Relaxed structures: P63/mmc PtSb(10-10) on Fm-3m Cu(100)

4 cells of PtSb(10-10) on 15 of Cu(100), with [0001] along [01-3]; the film is strained by +2.2% and +1.8% in the plane and −2.0% along its normal. The learned potential PET-MAD placed the film on the substrate, for up to three pairs of terminations. DFT then relaxed up to 6 Å on each side of the interface, with the rest of the substrate held and the rest of the film rigid, and the same atoms of each slab alone.

The interface (105 Cu, 32 Pt and 32 Sb atoms), relaxed in r2SCAN+rVV10:
169
Lattice="2.5239 5.0479 0 -15.1436 7.5718 0 0 0 38.4" pbc="T T F"
Cu -2.524 2.523 6.805
Cu 0 2.523 6.805
Cu -7.572 5.047 6.805
Cu -5.048 5.047 6.805
Cu -2.524 5.047 6.805
Cu 0 5.047 6.805
Cu 2.524 5.047 6.805
Cu -12.62 7.571 6.805
Cu -10.096 7.571 6.805
Cu -7.572 7.571 6.805
Cu -5.048 7.571 6.805
Cu -2.524 7.571 6.805
Cu -12.62 10.095 6.805
Cu -10.096 10.095 6.805
Cu -7.572 10.095 6.805
Cu -1.263 1.261 8.523
Cu -6.311 3.784 8.523
Cu -3.787 3.785 8.523
Cu -1.263 3.784 8.523
Cu 1.261 3.784 8.523
Cu -11.358 6.308 8.523
Cu -8.834 6.308 8.523
Cu -6.31 6.308 8.523
Cu -3.787 6.308 8.523
Cu -1.263 6.308 8.523
Cu -13.882 8.832 8.523
Cu -11.358 8.832 8.523
Cu -8.834 8.832 8.523
Cu -6.311 8.832 8.523
Cu -11.358 11.356 8.523
Cu 0.001 0.001 10.301
Cu -5.047 2.525 10.301
Cu -2.523 2.525 10.301
Cu 0.001 2.525 10.301
Cu -10.095 5.049 10.301
Cu -7.571 5.049 10.301
Cu -5.047 5.049 10.301
Cu -2.523 5.049 10.301
Cu 0.001 5.049 10.301
Cu -12.619 7.573 10.301
Cu -10.095 7.573 10.301
Cu -7.571 7.573 10.301
Cu -5.047 7.573 10.301
Cu -12.619 10.097 10.301
Cu -10.095 10.097 10.301
Cu -1.262 1.262 12.055
Cu -6.31 3.786 12.055
Cu -3.786 3.786 12.055
Cu -1.262 3.786 12.055
Cu 1.262 3.786 12.055
Cu -11.358 6.31 12.055
Cu -8.834 6.31 12.055
Cu -6.31 6.31 12.055
Cu -3.786 6.31 12.055
Cu -1.262 6.31 12.055
Cu -13.882 8.834 12.055
Cu -11.358 8.834 12.055
Cu -8.834 8.834 12.055
Cu -6.31 8.834 12.055
Cu -11.358 11.358 12.055
Cu -2.512 2.513 13.797
Cu 0.027 2.499 13.813
Cu -2.523 5.046 13.846
Cu 0.009 5.034 13.829
Cu -10.11 5.077 13.818
Cu -7.569 5.072 13.826
Cu -5.054 5.059 13.833
Cu -12.609 7.559 13.844
Cu -10.102 7.591 13.843
Cu -7.589 7.593 13.835
Cu -5.061 7.589 13.796
Cu -2.532 7.57 13.809
Cu -12.598 10.077 13.842
Cu -10.101 10.109 13.843
Cu -12.594 12.597 13.825
Cu -1.244 3.71 15.545
Cu -1.236 1.232 15.586
Cu -6.325 3.767 15.581
Cu -3.809 3.75 15.562
Cu 1.31 3.76 15.585
Cu -8.855 6.324 15.603
Cu -1.232 6.35 15.569
Cu -6.3 6.365 15.591
Cu -3.814 6.365 15.582
Cu -13.857 8.796 15.608
Cu -8.846 8.912 15.602
Cu -6.308 8.878 15.566
Cu -11.361 6.333 15.673
Cu -11.357 8.828 15.659
Cu -11.331 11.333 15.667
Cu -2.51 5.033 17.11
Cu 0.031 4.996 17.24
Cu -7.567 7.723 17.248
Cu 0.014 2.434 17.328
Cu -7.579 5.016 17.274
Cu -5.078 5.07 17.286
Cu -5.062 2.544 17.427
Cu -2.487 2.488 17.446
Cu -10.03 7.564 17.379
Cu -12.646 10.105 17.404
Cu -0.001 0.004 17.452
Cu -10.063 5.121 17.538
Cu -12.673 7.543 17.496
Cu -5.049 7.599 17.518
Cu -10.035 10.122 17.501
Pt -1.335 6.038 19.116
Sb -3.58 4.556 19.337
Sb -7.322 6.442 19.327
Pt -6.259 3.931 19.404
Sb -11.162 8.651 19.362
Sb 0.086 3.716 19.515
Pt -11.699 11.325 19.495
Pt -8.441 8.927 19.64
Pt -13.78 8.988 19.608
Pt -9.84 6.368 20.195
Pt -4.914 6.689 20.309
Pt -2.155 2.584 20.365
Sb -0.721 0.421 21.137
Sb -6.078 9.06 21.132
Sb -2.391 7.251 21.223
Sb -9.753 10.919 21.225
Sb -13.014 9.4 22.337
Sb -9.177 7.524 22.486
Sb -1.579 3.735 22.619
Sb -5.426 5.601 22.593
Pt 0.985 4.064 23.466
Pt -10.431 9.702 23.535
Pt -4.144 3.409 23.596
Pt -7.943 5.277 23.557
Pt -2.871 5.934 23.608
Pt -11.772 7.232 23.573
Pt -6.668 7.825 23.607
Pt -0.303 1.527 23.678
Sb -0.347 6.249 24.729
Sb -4.133 8.142 24.729
Sb -7.919 10.035 24.729
Sb -11.705 11.928 24.729
Sb 0.284 2.779 25.956
Sb -3.501 4.672 25.956
Sb -7.287 6.565 25.956
Sb -11.073 8.458 25.956
Pt -2.239 2.469 27.092
Pt -6.025 4.362 27.092
Pt -0.982 4.981 27.093
Pt -9.811 6.255 27.092
Pt -4.768 6.875 27.093
Pt -13.597 8.148 27.092
Pt -8.554 8.767 27.093
Pt -12.34 10.66 27.093
Sb 1.545 5.301 28.198
Sb -2.241 7.194 28.198
Sb -6.027 9.087 28.198
Sb -9.813 10.98 28.198
Sb -1.611 3.723 29.528
Sb -5.397 5.616 29.528
Sb -9.183 7.509 29.528
Sb -12.969 9.402 29.528
Pt -0.358 1.501 30.496
Pt -4.144 3.394 30.496
Pt 0.917 4.051 30.493
Pt -7.93 5.287 30.496
Pt -2.869 5.944 30.493
Pt -11.716 7.18 30.496
Pt -6.655 7.837 30.493
Pt -10.441 9.73 30.493
Sb -0.346 6.248 31.663
Sb -4.132 8.141 31.663
Sb -7.918 10.034 31.663
Sb -11.704 11.927 31.663

The strained slab of P63/mmc PtSb(10-10) alone (32 Pt and 32 Sb atoms), relaxed in r2SCAN+rVV10:
64
Lattice="2.5239 5.0479 0 -15.1436 7.5718 0 0 0 25.92" pbc="T T F"
Sb 0.298 2.796 6.694
Sb -3.494 4.681 6.696
Sb -7.275 6.572 6.695
Sb -11.065 8.471 6.694
Pt -2.22 2.483 7.834
Pt -6.005 4.373 7.836
Pt -0.978 4.99 7.833
Pt -9.798 6.275 7.833
Pt -4.759 6.881 7.837
Pt -13.587 8.166 7.836
Pt -8.542 8.775 7.827
Pt -12.328 10.667 7.835
Sb 1.553 5.312 8.784
Sb -2.227 7.205 8.786
Sb -6.014 9.103 8.782
Sb -9.8 10.994 8.782
Sb -1.595 3.735 10.147
Sb -5.381 5.629 10.149
Sb -9.167 7.524 10.144
Sb -12.954 9.414 10.148
Pt -0.339 1.517 11.231
Pt -4.124 3.409 11.229
Pt 0.934 4.063 11.227
Pt -7.912 5.305 11.228
Pt -2.852 5.955 11.23
Pt -11.695 7.196 11.228
Pt -6.639 7.85 11.227
Pt -10.422 9.742 11.227
Sb -0.333 6.261 12.353
Sb -4.119 8.154 12.353
Sb -7.904 10.047 12.353
Sb -11.69 11.94 12.353
Sb 0.299 2.79 13.581
Sb -3.487 4.683 13.581
Sb -7.273 6.576 13.581
Sb -11.059 8.469 13.581
Pt -2.224 2.48 14.716
Pt -6.01 4.373 14.716
Pt -0.968 4.993 14.717
Pt -9.796 6.266 14.716
Pt -4.754 6.886 14.717
Pt -13.582 8.159 14.716
Pt -8.54 8.779 14.717
Pt -12.325 10.672 14.717
Sb 1.559 5.312 15.822
Sb -2.227 7.205 15.822
Sb -6.013 9.098 15.822
Sb -9.798 10.991 15.822
Sb -1.596 3.735 17.152
Sb -5.382 5.628 17.152
Sb -9.168 7.521 17.152
Sb -12.954 9.414 17.152
Pt -0.344 1.512 18.121
Pt -4.13 3.405 18.121
Pt 0.931 4.062 18.118
Pt -7.916 5.298 18.121
Pt -2.855 5.955 18.118
Pt -11.702 7.191 18.121
Pt -6.64 7.848 18.118
Pt -10.426 9.741 18.118
Sb -0.332 6.26 19.288
Sb -4.118 8.152 19.288
Sb -7.904 10.046 19.288
Sb -11.69 11.938 19.288
